Relaxed structures from a DFT study of these cases:
- the reaction InCl3* + NMe3(g) → InCl3(NMe3)* at a top In atom (originally bonded to 5 O) on bare bixbyite In2O3(111)
- the reaction InCl3(NMe3)* + 3 H* (on O) → In vacancy holding 3 H + InCl3(NMe3)(g) at a top In atom (originally bonded to 5 O) on bare bixbyite In2O3(111)
- the reaction In* + 3 HCl(g) + NMe3(g) → In vacancy holding 3 H + InCl3(NMe3)(g) at a top In atom (originally bonded to 5 O) on bare bixbyite In2O3(111)
- the etch reaction 1/2 In2O3(s) + 3 HCl(g) + NMe3(g) → InCl3(NMe3)(g) + 1.5 H2O(g) of bulk In2O3 (Ia-3)
- a top In atom (originally bonded to 5 O) carrying 3 Cl (the surface has 3 H on its O atoms) on bare bixbyite In2O3(111)
- a top In atom (originally bonded to 5 O) carrying 3 Cl and 1 NMe3 (the surface has 3 H on its O atoms) on bare bixbyite In2O3(111)

They can include metastable forms and reference structures, such as a clean host or a free molecule. Learned potentials proposed many of the starting structures, and made any amorphous part.

A slab (C3Cl3H12In48NO72), relaxed in r2SCAN+rVV10 with the first 40 atoms held:
139
Lattice="14.3236 0 0 -7.1618 12.4046 0 0 0 27.5" pbc="T T F"
O -0.072 6.263 6
O 1.769 9.211 6
O -1.705 9.331 6
O 3.417 6.011 6.369
O -3.668 6.436 6.37
O 0.243 12.359 6.369
O 10.505 0.03 6.508
O 8.788 2.981 6.468
O 1.933 3.287 6.508
O 5.347 3.3 6.468
O 7.343 6.12 6.468
O 9.039 9.083 6.508
In -0.003 8.268 6.784
In 6.966 1.944 6.857
In 9.152 5.06 6.857
In 5.36 5.396 6.857
In -1.804 5.543 6.966
In 3.259 8.071 6.965
In -1.463 11.191 6.966
In 10.611 2.016 7.104
In 3.6 2.203 7.105
In 1.517 5.307 7.093
In 7.267 8.181 7.105
In -3.327 8.433 7.094
In 1.802 11.065 7.093
In 0.326 2.225 7.333
In -5.4 11.005 7.333
In 5.066 11.575 7.333
O 1.904 0.682 7.372
O 12.775 1.308 7.37
O 6.798 10.41 7.373
O 5.116 0.781 7.595
O 11.085 4.04 7.595
O 5.277 7.579 7.595
O -0.346 4.232 7.854
O 3.665 9.989 7.854
O -3.326 10.585 7.854
O 1.596 7.308 8.069
O -1.633 7.364 8.07
O 0.03 10.133 8.069
O 8.805 5.177 8.945
O 7.213 2.207 8.951
O 5.445 5.012 8.991
O 10.519 1.81 9.218
O 7.484 8.198 9.231
O 3.523 2.4 9.259
O 1.977 11.648 9.335
O 1.925 4.869 9.355
O -3.906 8.307 9.37
O 0.312 1.986 9.462
O -5.6 11.166 9.477
O 5.279 11.686 9.468
In 5.353 1.262 9.744
In 10.52 4.003 9.738
In 12.579 1.367 9.788
In 5.582 7.114 9.771
In 6.846 10.214 9.799
In 2.044 0.861 9.871
In -0.004 4.146 9.966
In 7.189 4.143 9.964
In -3.588 10.343 9.979
In 3.568 10.336 9.959
In 1.714 6.917 10.126
In -2.031 7.437 10.133
In 0.299 10.465 10.112
In 8.72 1.143 10.17
In 3.778 4.291 10.249
In 8.977 6.991 10.177
O -1.959 3.395 10.534
O -0.333 6.246 10.527
O 1.867 9.026 10.457
O -1.581 9.537 10.492
O 5.185 9.035 10.565
O -3.281 12.394 10.618
O 6.819 0.052 10.683
O 10.839 5.897 10.708
O 3.789 6.477 10.726
O 8.891 3.233 10.96
O 7.103 6.072 10.994
O 5.625 3.048 11.065
O 7.118 10.547 11.846
O 1.636 1.03 11.946
O 12.76 0.993 11.864
H 5.935 2.809 11.983
O 0.242 3.937 12.068
O -3.861 10.101 12.105
O 3.522 10.672 12.076
O 9.094 0.644 12.253
O 3.18 4.25 12.259
O 9.203 7.521 12.333
O 1.498 7.033 12.445
O -1.893 7.59 12.616
In 2.071 9.134 12.596
In -1.765 9.676 12.629
O 0.346 10.303 12.584
In -0.284 5.989 12.724
In 7.043 0.134 12.826
In -1.624 3 12.757
In 10.728 6.103 12.839
In 5.329 9.58 12.832
In 11.056 0.195 12.919
In 3.519 6.227 12.881
In -3.883 12.224 12.872
In 8.603 9.495 12.967
In 7.157 12.398 13.047
In 1.801 2.909 13.073
In 8.936 2.872 13.071
In 7.405 6.381 13.073
O 7.015 2.149 13.317
O -1.976 4.971 13.418
O 3.765 8.239 13.434
O -1.916 11.618 13.417
O 8.977 4.998 13.458
O 10.887 2.24 13.574
H 5.464 4.626 13.604
O 5.483 5.594 13.595
O 6.916 8.352 13.59
O 3.333 1.699 13.928
O 5.399 11.483 13.921
O -5.529 11.351 13.952
O -0.043 1.991 14.079
Cl 1.355 4.916 14.821
H 3.411 1.68 14.891
H 11.958 0.164 15.821
H 6.854 11.525 15.869
In 0.017 2.438 16.083
C 12.023 0.486 16.86
Cl -1.537 4.001 16.895
C 7.019 11.801 16.909
H 11.504 1.432 17.007
Cl 2.199 2.145 16.985
H -6.241 11.949 17.089
N 13.45 0.647 17.209
H 4.414 12.119 17.498
H 6.643 10.997 17.55
C 13.577 0.964 18.646
H 0.307 1.081 18.898
H 13.045 1.89 18.86
H 13.149 0.149 19.239

A slab (C3Cl3H12In48NO72), relaxed in r2SCAN+rVV10 with the first 40 atoms held:
139
Lattice="14.3236 0 0 -7.1618 12.4046 0 0 0 27.5" pbc="T T F"
O -0.072 6.263 6
O 1.769 9.211 6
O -1.705 9.331 6
O 3.417 6.011 6.369
O -3.668 6.436 6.37
O 0.243 12.359 6.369
O 10.505 0.03 6.508
O 8.788 2.981 6.468
O 1.933 3.287 6.508
O 5.347 3.3 6.468
O 7.343 6.12 6.468
O 9.039 9.083 6.508
In -0.003 8.268 6.784
In 6.966 1.944 6.857
In 9.152 5.06 6.857
In 5.36 5.396 6.857
In -1.804 5.543 6.966
In 3.259 8.071 6.965
In -1.463 11.191 6.966
In 10.611 2.016 7.104
In 3.6 2.203 7.105
In 1.517 5.307 7.093
In 7.267 8.181 7.105
In -3.327 8.433 7.094
In 1.802 11.065 7.093
In 0.326 2.225 7.333
In -5.4 11.005 7.333
In 5.066 11.575 7.333
O 1.904 0.682 7.372
O 12.775 1.308 7.37
O 6.798 10.41 7.373
O 5.116 0.781 7.595
O 11.085 4.04 7.595
O 5.277 7.579 7.595
O -0.346 4.232 7.854
O 3.665 9.989 7.854
O -3.326 10.585 7.854
O 1.596 7.308 8.069
O -1.633 7.364 8.07
O 0.03 10.133 8.069
O 7.192 2.214 8.979
O 5.464 5.025 8.982
O 8.815 5.159 8.959
O 10.512 1.825 9.228
O 3.527 2.378 9.237
O 7.481 8.198 9.237
O 1.911 4.873 9.316
O 1.98 11.649 9.349
O -3.909 8.31 9.374
O 0.319 1.988 9.469
O -5.592 11.156 9.474
O 5.279 11.683 9.464
In 5.357 1.243 9.748
In 10.542 3.997 9.75
In 12.586 1.362 9.823
In 5.571 7.123 9.783
In 6.855 10.225 9.834
In 2.055 0.848 9.861
In -0.002 4.138 9.974
In 7.189 4.16 9.987
In -3.588 10.346 9.979
In 3.58 10.34 9.974
In 1.732 6.906 10.124
In -2.044 7.447 10.116
In 0.317 10.444 10.099
In 8.726 1.15 10.174
In 3.762 4.291 10.166
In 8.973 6.992 10.18
O -0.334 6.273 10.476
O 1.872 9.011 10.468
O -1.564 9.543 10.489
O -1.941 3.393 10.569
O 5.189 9.042 10.58
O -3.244 12.375 10.597
O 6.851 0.048 10.724
O 10.843 5.894 10.708
O 3.784 6.451 10.741
O 8.874 3.23 11.007
O 7.104 6.08 11.003
O 5.615 3.049 11.052
O 1.701 0.967 11.919
O 12.74 0.95 11.864
O 7.137 10.556 11.879
H 5.343 3.158 11.977
O 0.301 4.042 12.085
O -3.839 10.11 12.112
O 3.487 10.671 12.097
O 3.227 4.109 12.156
O 9.093 0.702 12.289
O 9.219 7.51 12.339
O 1.49 6.98 12.482
In -0.341 6.028 12.63
O -1.917 7.595 12.592
In 2.115 9.063 12.606
In -1.774 9.675 12.613
O 0.367 10.23 12.642
In 10.737 6.091 12.836
In -0.005 12.385 12.833
In -1.499 2.954 12.862
In 3.515 6.086 12.928
In 5.346 9.566 12.864
In -3.872 12.254 12.891
In 11.094 0.171 12.968
In 8.619 9.503 12.984
In 1.802 2.839 13.06
In 9.09 2.894 13.093
In 7.42 6.389 13.079
In 0.01 0.015 13.175
O -1.96 4.974 13.44
O 3.812 8.158 13.383
O -1.875 11.638 13.401
O 8.993 4.982 13.484
O 5.551 5.502 13.514
O 10.96 2.216 13.622
O 6.95 8.348 13.612
O 7.31 1.914 13.783
O 0.048 1.994 13.947
O 5.404 11.433 13.941
O -5.469 11.326 13.994
O 3.313 1.663 14.068
H 5.514 4.972 14.327
H 6.692 2.311 14.421
Cl 2.349 4.867 14.944
H -1.808 12.08 15.475
In 3.53 2.326 15.958
H -4.185 11.644 16.002
Cl 5.669 3.481 16.084
C -1.628 12.345 16.517
H 6.317 0.697 16.576
C -3.94 11.868 17.043
N 4.298 0.475 17.115
H -1.306 11.454 17.07
H -4.831 12.265 17.527
Cl 1.854 2.712 17.563
H -3.623 10.952 17.554
C 4.558 0.835 18.523
H 5.34 1.593 18.56
H 3.648 1.232 18.968
H -2.275 12.352 19.075

A slab (C3Cl3H12In48NO72), relaxed in r2SCAN+rVV10 with the first 40 atoms held:
139
Lattice="14.3236 0 0 -7.1618 12.4046 0 0 0 27.5" pbc="T T F"
O -0.072 6.263 6
O 1.769 9.211 6
O -1.705 9.331 6
O 3.417 6.011 6.369
O -3.668 6.436 6.37
O 0.243 12.359 6.369
O 10.505 0.03 6.508
O 8.788 2.981 6.468
O 1.933 3.287 6.508
O 5.347 3.3 6.468
O 7.343 6.12 6.468
O 9.039 9.083 6.508
In -0.003 8.268 6.784
In 6.966 1.944 6.857
In 9.152 5.06 6.857
In 5.36 5.396 6.857
In -1.804 5.543 6.966
In 3.259 8.071 6.965
In -1.463 11.191 6.966
In 10.611 2.016 7.104
In 3.6 2.203 7.105
In 1.517 5.307 7.093
In 7.267 8.181 7.105
In -3.327 8.433 7.094
In 1.802 11.065 7.093
In 0.326 2.225 7.333
In -5.4 11.005 7.333
In 5.066 11.575 7.333
O 1.904 0.682 7.372
O 12.775 1.308 7.37
O 6.798 10.41 7.373
O 5.116 0.781 7.595
O 11.085 4.04 7.595
O 5.277 7.579 7.595
O -0.346 4.232 7.854
O 3.665 9.989 7.854
O -3.326 10.585 7.854
O 1.596 7.308 8.069
O -1.633 7.364 8.07
O 0.03 10.133 8.069
O 7.251 2.192 8.944
O 5.437 5.073 8.965
O 8.787 5.136 8.951
O 10.515 1.823 9.219
O 3.458 2.375 9.242
O 7.489 8.206 9.231
O 1.979 11.625 9.34
O 1.945 4.853 9.408
O -3.924 8.299 9.367
O 0.296 1.979 9.483
O -5.593 11.143 9.471
O 5.291 11.675 9.468
In 10.511 3.983 9.75
In 2.048 0.835 9.801
In 5.385 1.332 9.806
In 12.555 1.36 9.832
In 5.58 7.114 9.758
In 6.852 10.216 9.808
In -0.005 4.143 9.972
In 7.122 4.118 10.002
In -3.585 10.334 9.953
In 3.578 10.335 9.98
In 8.717 1.139 10.148
In 1.75 6.907 10.108
In 8.968 6.95 10.134
In -2.05 7.444 10.112
In 0.306 10.454 10.121
In 3.817 4.232 10.305
O -0.307 6.298 10.493
O 1.903 8.98 10.497
O -1.612 9.54 10.469
O -1.947 3.405 10.572
O 5.214 9.032 10.601
O -3.244 12.374 10.559
O 10.851 5.882 10.696
O 6.848 0.065 10.765
O 3.79 6.448 10.751
O 5.531 3.118 11.003
O 8.862 3.264 11.011
O 7.106 6.09 10.982
O 1.67 0.874 11.899
O 12.641 0.951 11.879
O 7.192 10.573 11.874
O 0.273 4.041 12.098
O -3.887 10.15 12.13
O 3.524 10.671 12.092
O 9.144 0.745 12.181
O 9.227 7.484 12.301
O 3.136 4.238 12.419
O 0.336 10.203 12.451
In -0.355 6.059 12.625
O -1.947 7.601 12.576
In -1.761 9.674 12.601
O 1.485 7.01 12.663
In 2.106 9.138 12.663
In -3.73 12.267 12.72
In -1.562 2.963 12.847
In 10.725 6.053 12.823
In 3.552 6.248 12.859
In 8.618 9.429 12.894
In 5.347 9.595 12.851
In 0.123 12.358 12.924
In 14.239 0.051 13.027
In 1.75 2.77 12.975
H 5.486 4.61 13.048
In 7.421 6.37 13.039
In 10.992 0.145 13.129
In 9.05 2.847 13.082
O -1.831 11.62 13.366
O -1.952 4.989 13.458
O 8.974 4.978 13.492
O 5.518 5.486 13.474
O 3.822 8.221 13.453
O 6.957 8.34 13.6
O 10.946 2.243 13.654
H 4.224 2.16 13.772
O 3.403 1.664 13.875
O 0.052 1.98 13.918
O 5.46 11.43 13.938
O 7.406 1.848 14.02
O -5.462 11.338 14.027
Cl 1.915 11.56 14.871
H -5.437 11.421 14.987
H 5.321 3.463 15.096
H 7.444 4.513 15.451
In 7.64 1.395 16.02
C 5.166 3.291 16.16
H 4.639 2.35 16.313
C 7.241 4.466 16.522
H 4.571 4.119 16.565
N 6.48 3.24 16.821
H 6.666 5.35 16.821
Cl -1.085 12.23 16.837
Cl 9.641 2.017 17.085
H 8.19 4.44 17.055
C 6.309 3.098 18.278
H 5.732 2.199 18.484
H 7.29 3.015 18.746
H 5.785 3.972 18.681

A slab (C3Cl3H12In48NO72), relaxed in r2SCAN+rVV10 with the first 40 atoms held:
139
Lattice="14.3236 0 0 -7.1618 12.4046 0 0 0 27.5" pbc="T T F"
O -0.072 6.263 6
O 1.769 9.211 6
O -1.705 9.331 6
O 3.417 6.011 6.369
O -3.668 6.436 6.37
O 0.243 12.359 6.369
O 10.505 0.03 6.508
O 8.788 2.981 6.468
O 1.933 3.287 6.508
O 5.347 3.3 6.468
O 7.343 6.12 6.468
O 9.039 9.083 6.508
In -0.003 8.268 6.784
In 6.966 1.944 6.857
In 9.152 5.06 6.857
In 5.36 5.396 6.857
In -1.804 5.543 6.966
In 3.259 8.071 6.965
In -1.463 11.191 6.966
In 10.611 2.016 7.104
In 3.6 2.203 7.105
In 1.517 5.307 7.093
In 7.267 8.181 7.105
In -3.327 8.433 7.094
In 1.802 11.065 7.093
In 0.326 2.225 7.333
In -5.4 11.005 7.333
In 5.066 11.575 7.333
O 1.904 0.682 7.372
O 12.775 1.308 7.37
O 6.798 10.41 7.373
O 5.116 0.781 7.595
O 11.085 4.04 7.595
O 5.277 7.579 7.595
O -0.346 4.232 7.854
O 3.665 9.989 7.854
O -3.326 10.585 7.854
O 1.596 7.308 8.069
O -1.633 7.364 8.07
O 0.03 10.133 8.069
O 7.25 2.192 8.943
O 5.437 5.073 8.965
O 8.787 5.136 8.951
O 10.515 1.823 9.219
O 3.458 2.375 9.242
O 7.488 8.206 9.231
O 1.979 11.625 9.34
O 1.944 4.854 9.408
O -3.924 8.299 9.367
O 0.296 1.979 9.484
O -5.593 11.143 9.471
O 5.291 11.674 9.468
In 10.511 3.983 9.75
In 2.048 0.836 9.802
In 5.385 1.332 9.807
In 12.555 1.36 9.832
In 5.58 7.114 9.758
In 6.852 10.216 9.808
In -0.005 4.143 9.972
In 7.122 4.118 10.002
In -3.586 10.334 9.953
In 3.578 10.335 9.98
In 8.717 1.139 10.148
In 1.749 6.907 10.108
In 8.968 6.95 10.134
In -2.051 7.443 10.112
In 0.306 10.453 10.121
In 3.816 4.233 10.305
O -0.308 6.298 10.493
O 1.903 8.98 10.497
O -1.613 9.539 10.468
O -1.947 3.405 10.572
O 5.214 9.032 10.601
O -3.243 12.374 10.56
O 10.85 5.882 10.697
O 6.848 0.065 10.765
O 3.789 6.448 10.75
O 5.53 3.118 11.004
O 8.861 3.264 11.011
O 7.107 6.09 10.982
O 1.67 0.873 11.899
O 12.641 0.952 11.879
O 7.192 10.573 11.875
O 0.273 4.042 12.098
O -3.887 10.151 12.13
O 3.524 10.671 12.092
O 9.144 0.744 12.18
O 9.226 7.484 12.303
O 3.135 4.239 12.418
O 0.335 10.202 12.448
In -0.356 6.059 12.625
O -1.948 7.6 12.576
In -1.762 9.674 12.601
O 1.484 7.01 12.661
In 2.106 9.139 12.663
In -3.729 12.268 12.721
In -1.562 2.963 12.846
In 10.723 6.053 12.825
In 3.551 6.248 12.858
In 8.618 9.43 12.895
In 5.347 9.595 12.851
In 0.123 12.357 12.924
In 14.239 0.051 13.027
In 1.749 2.77 12.974
H 5.487 4.61 13.045
In 7.42 6.371 13.039
In 10.992 0.144 13.129
In 9.05 2.846 13.082
O -1.83 11.62 13.366
O -1.953 4.989 13.458
O 8.972 4.977 13.491
O 5.518 5.486 13.472
O 3.821 8.221 13.453
O 6.957 8.341 13.601
O 10.946 2.243 13.655
H 4.225 2.169 13.756
O 3.407 1.668 13.871
O 0.052 1.981 13.918
O 5.46 11.43 13.938
O 7.404 1.85 14.016
O -5.462 11.338 14.028
Cl 1.912 11.557 14.867
H -5.438 11.418 14.988
H 5.31 3.484 15.1
H 7.441 4.527 15.448
In 7.63 1.404 16.018
C 5.161 3.306 16.163
H 4.635 2.364 16.313
C 7.241 4.477 16.519
H 4.568 4.131 16.576
N 6.479 3.252 16.819
H 6.669 5.362 16.823
Cl -1.094 12.238 16.833
H 8.192 4.448 17.048
Cl 9.636 2.017 17.078
C 6.313 3.107 18.277
H 5.738 2.206 18.484
H 7.295 3.024 18.741
H 5.789 3.978 18.683

A slab (C3Cl3H12In48NO72), relaxed in r2SCAN+rVV10 with the first 40 atoms held:
139
Lattice="14.3236 0 0 -7.1618 12.4046 0 0 0 27.5" pbc="T T F"
O -0.072 6.263 6
O 1.769 9.211 6
O -1.705 9.331 6
O 3.417 6.011 6.369
O -3.668 6.436 6.37
O 0.243 12.359 6.369
O 10.505 0.03 6.508
O 8.788 2.981 6.468
O 1.933 3.287 6.508
O 5.347 3.3 6.468
O 7.343 6.12 6.468
O 9.039 9.083 6.508
In -0.003 8.268 6.784
In 6.966 1.944 6.857
In 9.152 5.06 6.857
In 5.36 5.396 6.857
In -1.804 5.543 6.966
In 3.259 8.071 6.965
In -1.463 11.191 6.966
In 10.611 2.016 7.104
In 3.6 2.203 7.105
In 1.517 5.307 7.093
In 7.267 8.181 7.105
In -3.327 8.433 7.094
In 1.802 11.065 7.093
In 0.326 2.225 7.333
In -5.4 11.005 7.333
In 5.066 11.575 7.333
O 1.904 0.682 7.372
O 12.775 1.308 7.37
O 6.798 10.41 7.373
O 5.116 0.781 7.595
O 11.085 4.04 7.595
O 5.277 7.579 7.595
O -0.346 4.232 7.854
O 3.665 9.989 7.854
O -3.326 10.585 7.854
O 1.596 7.308 8.069
O -1.633 7.364 8.07
O 0.03 10.133 8.069
O 7.253 2.184 8.939
O 5.449 5.058 8.965
O 8.792 5.15 8.956
O 10.52 1.803 9.223
O 3.467 2.383 9.242
O 7.487 8.201 9.232
O 1.953 4.855 9.38
O -3.904 8.304 9.382
O 1.982 11.638 9.359
O 0.302 1.979 9.464
O -5.594 11.164 9.481
O 5.28 11.682 9.471
In 10.515 3.999 9.731
In 5.348 1.331 9.784
In 12.58 1.365 9.786
In 5.582 7.111 9.765
In 6.851 10.212 9.798
In 2.045 0.858 9.863
In 0.014 4.139 9.964
In 7.137 4.119 9.985
In -3.579 10.347 9.976
In 3.575 10.326 9.959
In 1.736 6.892 10.125
In -2.029 7.425 10.129
In 0.301 10.443 10.1
In 8.715 1.137 10.159
In 8.972 6.976 10.169
In 3.839 4.246 10.293
O -1.96 3.394 10.535
O -0.326 6.243 10.534
O 1.872 9.01 10.461
O -1.575 9.526 10.502
O 5.186 9.035 10.577
O -3.271 12.393 10.633
O 6.826 0.043 10.683
O 10.836 5.891 10.709
O 3.801 6.472 10.741
O 5.588 3.082 11.018
O 8.893 3.211 10.968
O 7.112 6.08 10.996
O 7.125 10.544 11.848
O 1.63 1.03 11.944
O 12.748 0.984 11.868
O 0.244 3.929 12.069
O -3.853 10.095 12.11
O 3.501 10.687 12.079
O 9.05 0.682 12.336
O 3.158 4.271 12.306
O 9.207 7.512 12.348
O 1.5 7.028 12.472
O -1.891 7.576 12.634
In 2.078 9.117 12.596
In -1.778 9.655 12.634
O 0.344 10.271 12.6
H 6.392 2.558 12.668
In -1.608 2.991 12.749
In -0.284 5.977 12.728
In 7.055 0.036 12.786
In 10.731 6.104 12.837
In 5.336 9.579 12.829
In 11.059 0.183 12.938
In 3.53 6.243 12.877
In -3.879 12.227 12.852
In 9.012 2.898 13.039
In 8.608 9.491 12.972
In 7.162 12.396 13.048
In 1.802 2.901 13.079
In 7.4 6.386 13.064
O 6.998 2.15 13.337
H 5.432 4.624 13.433
O -1.988 4.955 13.41
O 3.775 8.25 13.446
O -1.905 11.614 13.426
O 8.97 4.982 13.46
O 10.907 2.222 13.599
O 5.485 5.581 13.579
O 6.919 8.352 13.598
O 3.332 1.684 13.946
O -5.518 11.35 13.948
O 5.405 11.471 13.921
O -0.042 1.984 14.085
H 3.36 1.64 14.911
Cl 1.234 4.895 14.864
H 12.081 0.088 15.809
H 7.078 11.606 15.89
In 0.017 2.512 16.076
C 12.108 0.442 16.841
Cl -1.637 3.975 16.892
C 7.156 11.874 16.942
H 11.542 1.365 16.952
Cl 2.203 2.238 16.997
N 13.517 0.681 17.215
H -6.126 12.067 17.192
H 6.777 11.042 17.547
H 4.522 12.072 17.49
C 13.598 1.013 18.651
H 0.313 1.21 18.917
H 12.996 1.897 18.85
H 13.223 0.171 19.243

A molecule (C3Cl3H9InN), relaxed in r2SCAN+rVV10:
17
C3Cl3H9InN
In -1.264 -1.224 -1.072
Cl -2.404 -2.268 0.685
Cl 0.309 -2.508 -2.236
Cl -2.441 0.386 -2.298
N 0.13 0.126 0.111
C 0.959 0.896 -0.837
C 0.985 -0.715 0.97
C -0.684 1.039 0.936
H 1.534 0.206 -1.453
H 1.64 1.554 -0.289
H 0.31 1.493 -1.476
H 1.667 -0.085 1.551
H 1.561 -1.397 0.346
H 0.356 -1.292 1.647
H -0.032 1.701 1.516
H -1.303 0.453 1.614
H -1.324 1.635 0.287
